Relaxed structures: Sc2Mg

In Sc2Mg, a fraction x of the Mg atoms was replaced by Li. Every composition used one cell of 12 atoms with 4 of these sites, and the atoms and the lattice relaxed.

Sc2Mg (Cmcm), relaxed in r2SCAN+D3(BJ):
{"group": "Cmcm", "cell": {"a": 3.408, "b": 16.122, "c": 5.097}, "sites": [["Mg", "4c", 0, 0.4346, 0.75], ["Sc", "4c", 0, 0.0983, 0.75], ["Sc", "4c", 0, 0.2283, 0.25]]}

Sc2Mg (started in Cmcm), relaxed in HSE06:
{"group": "P2_1/m", "cell": {"a": 3.483, "b": 5.135, "c": 8.244, "beta": 102.19}, "sites": [["Mg", "2e", 0.4318, 0.25, 0.8638], ["Sc", "2e", 0.097, 0.25, 0.1937], ["Sc", "2e", 0.2296, 0.75, 0.4593]]}

Sc8LiMg3 (Cm), relaxed in PBEsol:
{"group": "Cm", "cell": {"a": 6.592, "b": 10.169, "c": 8.311, "beta": 101.43}, "sites": [["Li", "2a", 0.0938, 0, 0.875], ["Mg", "2a", 0.0945, 0.5, 0.8784], ["Mg", "4b", 0.1557, 0.2502, 0.1225], ["Sc", "2a", 0.2619, 0, 0.5496], ["Sc", "2a", 0.2625, 0.5, 0.5487], ["Sc", "2a", 0.4269, 0.5, 0.2076], ["Sc", "2a", 0.4271, 0, 0.2087], ["Sc", "4b", 0.3232, 0.2502, 0.7923], ["Sc", "4b", 0.4878, 0.25, 0.4512]]}

Sc8LiMg3 (Cm), relaxed in r2SCAN+D3(BJ):
{"group": "Cm", "cell": {"a": 6.779, "b": 10.197, "c": 8.194, "beta": 101.92}, "sites": [["Li", "2a", 0.0915, 0, 0.8663], ["Mg", "2a", 0.0925, 0.5, 0.87], ["Mg", "4b", 0.1579, 0.2515, 0.1314], ["Sc", "2a", 0.26, 0, 0.5463], ["Sc", "2a", 0.2623, 0.5, 0.5445], ["Sc", "2a", 0.4226, 0, 0.196], ["Sc", "2a", 0.4252, 0.5, 0.1953], ["Sc", "4b", 0.3262, 0.2503, 0.8041], ["Sc", "4b", 0.4888, 0.2491, 0.4553]]}

Sc4LiMg (P-1), relaxed in PBEsol (doubtful: the cells may differ in a second way, such as a distortion that only some of them made, so their differences needn't come from the stated change):
{"group": "P-1", "cell": {"a": 6.103, "b": 6.105, "c": 8.136, "alpha": 91.61, "beta": 101.19, "gamma": 114.09}, "sites": [["Li", "2i", 0.3627, 0.5728, 0.8705], ["Mg", "2i", 0.1409, 0.926, 0.1329], ["Sc", "2i", 0.0195, 0.2604, 0.5481], ["Sc", "2i", 0.1498, 0.4445, 0.1963], ["Sc", "2i", 0.3461, 0.0499, 0.8028], ["Sc", "2i", 0.489, 0.2432, 0.4543]]}

Sc4LiMg (P-1), relaxed in r2SCAN+D3(BJ) (doubtful: the cells may differ in a second way, such as a distortion that only some of them made, so their differences needn't come from the stated change):
{"group": "P-1", "cell": {"a": 6.152, "b": 6.154, "c": 8.151, "alpha": 91.09, "beta": 101.84, "gamma": 114.12}, "sites": [["Li", "2i", 0.3644, 0.5708, 0.8695], ["Mg", "2i", 0.1396, 0.9278, 0.1348], ["Sc", "2i", 0.0212, 0.2605, 0.5486], ["Sc", "2i", 0.1476, 0.4451, 0.1924], ["Sc", "2i", 0.3489, 0.0494, 0.8071], ["Sc", "2i", 0.4898, 0.2433, 0.4544]]}

Sc4LiMg (P-1), relaxed in HSE06 (doubtful: the cells may differ in a second way, such as a distortion that only some of them made, so their differences needn't come from the stated change):
{"group": "P-1", "cell": {"a": 6.246, "b": 6.25, "c": 8.223, "alpha": 89.87, "beta": 77.18, "gamma": 64.82}, "sites": [["Li", "2i", 0.367, 0.9312, 0.1297], ["Mg", "2i", 0.1387, 0.5711, 0.8659], ["Sc", "2i", 0.0216, 0.2396, 0.4494], ["Sc", "2i", 0.1458, 0.0516, 0.806], ["Sc", "2i", 0.3508, 0.4546, 0.1954], ["Sc", "2i", 0.4884, 0.2569, 0.5463]]}

Sc8Li3Mg (Cm), relaxed in PBEsol:
{"group": "Cm", "cell": {"a": 6.557, "b": 10.156, "c": 8.158, "beta": 101.57}, "sites": [["Li", "2a", 0.4073, 0, 0.1294], ["Li", "4b", 0.343, 0.2516, 0.8727], ["Mg", "2a", 0.4062, 0.5, 0.1231], ["Sc", "2a", 0.0732, 0, 0.7952], ["Sc", "2a", 0.0742, 0.5, 0.7963], ["Sc", "2a", 0.2368, 0.5, 0.4499], ["Sc", "2a", 0.2382, 0, 0.45], ["Sc", "4b", 0.0129, 0.2498, 0.5513], ["Sc", "4b", 0.1762, 0.2501, 0.204]]}

Sc8Li3Mg (Cm), relaxed in r2SCAN+D3(BJ):
{"group": "Cm", "cell": {"a": 6.708, "b": 10.185, "c": 8.059, "beta": 101.97}, "sites": [["Li", "2a", 0.4096, 0, 0.1381], ["Li", "4b", 0.3408, 0.2529, 0.8639], ["Mg", "2a", 0.4082, 0.5, 0.1318], ["Sc", "2a", 0.0759, 0.5, 0.8078], ["Sc", "2a", 0.0773, 0, 0.807], ["Sc", "2a", 0.2365, 0.5, 0.4531], ["Sc", "2a", 0.24, 0, 0.4526], ["Sc", "4b", 0.0124, 0.2492, 0.5492], ["Sc", "4b", 0.1731, 0.2501, 0.1917]]}

Sc2Li (P21/m), relaxed in r2SCAN:
{"group": "P2_1/m", "cell": {"a": 3.356, "b": 5.129, "c": 8.064, "beta": 102.01}, "sites": [["Li", "2e", 0.4311, 0.75, 0.8623], ["Sc", "2e", 0.0961, 0.75, 0.1919], ["Sc", "2e", 0.2253, 0.25, 0.4506]]}

Sc2Li (P21/m), relaxed in PBEsol:
{"group": "P2_1/m", "cell": {"a": 3.297, "b": 5.048, "c": 8.001, "beta": 101.87}, "sites": [["Li", "2e", 0.4328, 0.75, 0.8659], ["Sc", "2e", 0.0983, 0.75, 0.1964], ["Sc", "2e", 0.225, 0.25, 0.4501]]}

Sc2Li (P21/m), relaxed in r2SCAN+D3(BJ):
{"group": "P2_1/m", "cell": {"a": 3.34, "b": 5.072, "c": 7.968, "beta": 102.09}, "sites": [["Li", "2e", 0.4303, 0.75, 0.8608], ["Sc", "2e", 0.0944, 0.75, 0.1885], ["Sc", "2e", 0.2253, 0.25, 0.4507]]}
